Relaxed structures: P4/mbm Hf3Si2(100) on Pnma Ni2Ge(100)

1 cell of Hf3Si2(100) on 1 of Ni2Ge(100), with [001] along [010]; the film is strained by +3.9% and +2.6% in the plane and −1.5% along its normal. The learned potential PET-MAD placed the film on the substrate, for up to three pairs of terminations. DFT then relaxed up to 6 Å on each side of the interface, with the rest of the substrate held and the rest of the film rigid, and the same atoms of each slab alone.

The interface (10 Ge, 12 Hf, 20 Ni and 8 Si atoms), relaxed in r2SCAN+rVV10:
50
Lattice="3.7867 0 0 0 7.1651 0 0 0 40.32" pbc="T T F"
Ni 0.948 4.961 7.429
Ge 0.951 2.664 7.898
Ge 2.842 6.236 7.887
Ni 0.949 0.337 8.106
Ni 2.843 3.946 8.637
Ni 2.842 1.528 9.219
Ni 0.951 5.56 9.766
Ni 0.948 3.068 10.303
Ge 0.949 0.721 10.471
Ge 2.842 4.358 10.911
Ni 2.843 6.694 11.135
Ni 2.839 2.033 11.762
Ni 0.948 5.095 12.235
Ni 0.947 0.43 12.843
Ge 0.947 2.772 13.038
Ge 2.84 6.354 13.438
Ni 2.84 4.013 13.632
Ni 2.841 1.464 14.321
Ni 0.947 5.632 14.723
Ni 0.948 3.107 15.366
Ge 0.948 0.796 15.777
Ge 2.841 4.438 15.904
Ni 2.842 6.76 16.157
Ni 2.842 2.092 16.853
Ni 0.949 5.72 17.306
Ge 0.949 2.831 18.121
Ni 2.842 4.291 18.16
Ge 2.843 6.616 18.626
Ni 0.95 0.676 19.265
Ni 2.844 2.465 19.711
Hf 0.95 4.911 20.018
Si 0.951 2.192 21.021
Hf 2.844 0.153 21.364
Hf 2.844 3.666 22.362
Si 0.951 5.788 22.673
Hf 0.951 1.319 23.595
Si 0.951 3.998 24.421
Hf 2.844 6.124 24.765
Hf 2.845 2.543 25.823
Si 0.95 0.418 26.172
Hf 0.953 4.888 27.024
Si 0.952 2.189 27.881
Hf 2.844 0.041 28.215
Hf 2.844 3.653 29.28
Si 0.951 5.765 29.634
Hf 0.948 1.296 30.401
Si 0.949 3.988 31.394
Hf 2.842 6.172 31.667
Hf 2.841 2.367 32.539
Si 0.949 0.515 32.952

The slab of Pnma Ni2Ge(100) alone (10 Ge and 20 Ni atoms), relaxed in r2SCAN+rVV10:
30
Lattice="3.7867 0 0 0 7.1651 0 0 0 25.6" pbc="T T F"
Ni 0.948 4.961 6.99
Ge 2.842 6.236 7.447
Ge 0.951 2.664 7.458
Ni 0.949 0.337 7.666
Ni 2.843 3.946 8.197
Ni 2.842 1.528 8.779
Ni 0.951 5.56 9.326
Ni 0.948 3.068 9.864
Ge 0.949 0.721 10.032
Ge 2.842 4.358 10.472
Ni 2.843 6.694 10.695
Ni 2.839 2.033 11.322
Ni 0.948 5.095 11.796
Ni 0.947 0.43 12.404
Ge 0.947 2.772 12.598
Ge 2.84 6.354 12.998
Ni 2.84 4.013 13.192
Ni 2.84 1.471 13.821
Ni 0.947 5.665 14.322
Ni 0.947 3.14 14.884
Ge 0.947 0.814 15.174
Ge 2.84 4.314 15.581
Ni 2.84 6.665 15.78
Ni 2.84 2.028 16.298
Ni 0.947 5.097 16.858
Ni 0.946 0.37 17.429
Ni 2.84 3.933 17.96
Ge 0.947 2.662 18.249
Ge 2.84 6.268 18.172
Ni 2.84 1.374 18.659

The strained slab of P4/mbm Hf3Si2(100) alone (12 Hf and 8 Si atoms), relaxed in r2SCAN+rVV10:
20
Lattice="3.7867 0 0 0 7.1651 0 0 0 25.92" pbc="T T F"
Hf 0.955 4.878 6.58
Si 0.955 2.202 7.353
Hf 2.848 0.111 7.689
Hf 2.849 3.685 8.697
Si 0.955 5.791 9.052
Hf 0.955 1.304 9.92
Si 0.955 3.984 10.78
Hf 2.848 6.13 11.109
Hf 2.849 2.551 12.172
Si 0.954 0.426 12.521
Hf 0.957 4.896 13.373
Si 0.956 2.197 14.23
Hf 2.849 0.049 14.563
Hf 2.848 3.661 15.629
Si 0.955 5.773 15.983
Hf 0.952 1.304 16.75
Si 0.953 3.996 17.743
Hf 2.846 6.18 18.016
Hf 2.845 2.375 18.888
Si 0.953 0.523 19.3

The interface (10 Ge, 12 Hf, 20 Ni and 8 Si atoms), relaxed in r2SCAN+rVV10:
50
Lattice="3.7867 0 0 0 7.1651 0 0 0 38.4" pbc="T T F"
Ni 0.948 4.961 6.579
Ge 0.951 2.664 7.048
Ge 2.842 6.236 7.037
Ni 0.949 0.337 7.256
Ni 2.843 3.946 7.787
Ni 2.842 1.528 8.369
Ni 0.951 5.56 8.915
Ni 0.948 3.068 9.453
Ge 0.949 0.721 9.621
Ge 2.842 4.358 10.061
Ni 2.843 6.694 10.284
Ni 2.839 2.033 10.912
Ni 0.948 5.095 11.385
Ni 0.947 0.43 11.993
Ge 0.947 2.772 12.188
Ge 2.84 6.354 12.587
Ni 2.84 4.013 12.782
Ni 2.84 1.466 13.427
Ni 0.946 5.709 13.928
Ni 0.946 3.174 14.478
Ge 0.946 0.813 14.782
Ge 2.839 4.414 15.145
Ni 2.839 6.72 15.47
Ni 2.839 2.126 15.837
Ni 0.945 5.099 16.468
Ni 0.944 0.371 17.106
Ge 0.945 2.725 17.325
Ni 2.838 4.002 17.745
Ge 2.837 6.368 17.876
Ni 2.838 1.536 18.197
Hf 0.943 5.107 19.476
Si 2.836 3.057 19.873
Hf 2.836 0.385 20.525
Si 2.836 4.904 21.497
Hf 0.943 2.8 21.881
Hf 0.943 6.399 22.799
Si 2.836 1.32 23.195
Hf 2.836 3.999 24.063
Si 2.835 6.686 24.905
Hf 0.943 1.647 25.252
Hf 0.943 5.228 26.29
Si 2.835 3.103 26.639
Hf 2.835 0.415 27.461
Si 2.836 4.885 28.345
Hf 0.942 2.802 28.707
Hf 0.941 6.381 29.679
Si 2.836 1.339 30.011
Hf 2.832 4.002 30.98
Si 2.834 6.787 31.696
Hf 0.941 1.611 31.915

The strained slab of P4/mbm Hf3Si2(100) alone (12 Hf and 8 Si atoms), relaxed in r2SCAN+rVV10:
20
Lattice="3.7867 0 0 0 7.1651 0 0 0 25.6" pbc="T T F"
Hf 0.939 5.203 6.623
Si 2.833 3.222 6.808
Hf 2.833 0.414 7.59
Si 2.833 4.921 8.53
Hf 0.939 2.745 8.801
Hf 0.939 6.375 9.861
Si 2.833 1.302 10.212
Hf 2.833 3.975 11.096
Si 2.832 6.655 11.933
Hf 0.94 1.615 12.28
Hf 0.94 5.197 13.318
Si 2.832 3.072 13.667
Hf 2.831 0.384 14.489
Si 2.833 4.854 15.374
Hf 0.939 2.771 15.736
Hf 0.938 6.35 16.708
Si 2.832 1.308 17.04
Hf 2.829 3.97 18.009
Si 2.831 6.756 18.725
Hf 0.938 1.579 18.943

The interface (10 Ge, 12 Hf, 20 Ni and 8 Si atoms), relaxed in r2SCAN+rVV10:
50
Lattice="3.7867 0 0 0 7.1651 0 0 0 40.32" pbc="T T F"
Ni 0.948 4.961 7.418
Ge 0.951 2.664 7.886
Ge 2.842 6.236 7.875
Ni 0.949 0.337 8.094
Ni 2.843 3.946 8.626
Ni 2.842 1.528 9.208
Ni 0.951 5.56 9.754
Ni 0.948 3.068 10.292
Ge 0.949 0.721 10.46
Ge 2.842 4.358 10.9
Ni 2.843 6.694 11.123
Ni 2.839 2.033 11.751
Ni 0.948 5.095 12.224
Ni 0.947 0.43 12.832
Ge 0.947 2.772 13.026
Ge 2.84 6.354 13.426
Ni 2.84 4.013 13.621
Ni 2.841 1.473 14.301
Ni 0.947 5.653 14.708
Ni 0.95 3.125 15.323
Ge 0.949 0.819 15.715
Ge 2.843 4.322 15.97
Ni 2.842 6.694 16.099
Ni 2.845 2.039 16.87
Ni 0.95 5.265 17.211
Ni 0.953 0.549 18.089
Ni 2.844 4.12 18.358
Ge 2.846 6.398 18.436
Ge 0.951 2.763 18.545
Ni 2.848 0.951 19.94
Hf 0.953 5.389 20.331
Si 2.847 3.289 20.383
Hf 0.954 1.855 21.609
Si 2.847 6.878 21.873
Hf 2.847 4.28 22.786
Si 2.848 1.564 23.649
Hf 0.954 6.609 23.93
Hf 0.955 3.048 25.022
Si 2.847 5.152 25.366
Hf 2.849 0.683 26.218
Si 2.849 3.381 27.075
Hf 0.955 5.508 27.42
Hf 0.954 1.925 28.441
Si 2.848 6.959 28.787
Hf 2.846 4.262 29.659
Si 2.847 1.582 30.5
Hf 0.954 6.635 30.846
Hf 0.954 3.015 31.829
Si 2.847 5.131 32.233
Hf 2.844 0.619 32.972

The strained slab of P4/mbm Hf3Si2(100) alone (12 Hf and 8 Si atoms), relaxed in r2SCAN+rVV10:
20
Lattice="3.7867 0 0 0 7.1651 0 0 0 25.92" pbc="T T F"
Si 2.852 3.399 6.58
Hf 0.959 5.235 7.004
Hf 0.959 1.934 7.87
Si 2.852 6.888 8.16
Hf 2.852 4.233 9.152
Si 2.853 1.535 9.933
Hf 0.959 6.595 10.254
Hf 0.959 2.981 11.353
Si 2.851 5.123 11.697
Hf 2.854 0.654 12.549
Si 2.853 3.352 13.406
Hf 0.959 5.478 13.75
Hf 0.958 1.895 14.771
Si 2.853 6.929 15.118
Hf 2.851 4.232 15.989
Si 2.851 1.552 16.831
Hf 0.959 6.605 17.177
Hf 0.959 2.986 18.159
Si 2.852 5.101 18.563
Hf 2.849 0.589 19.302
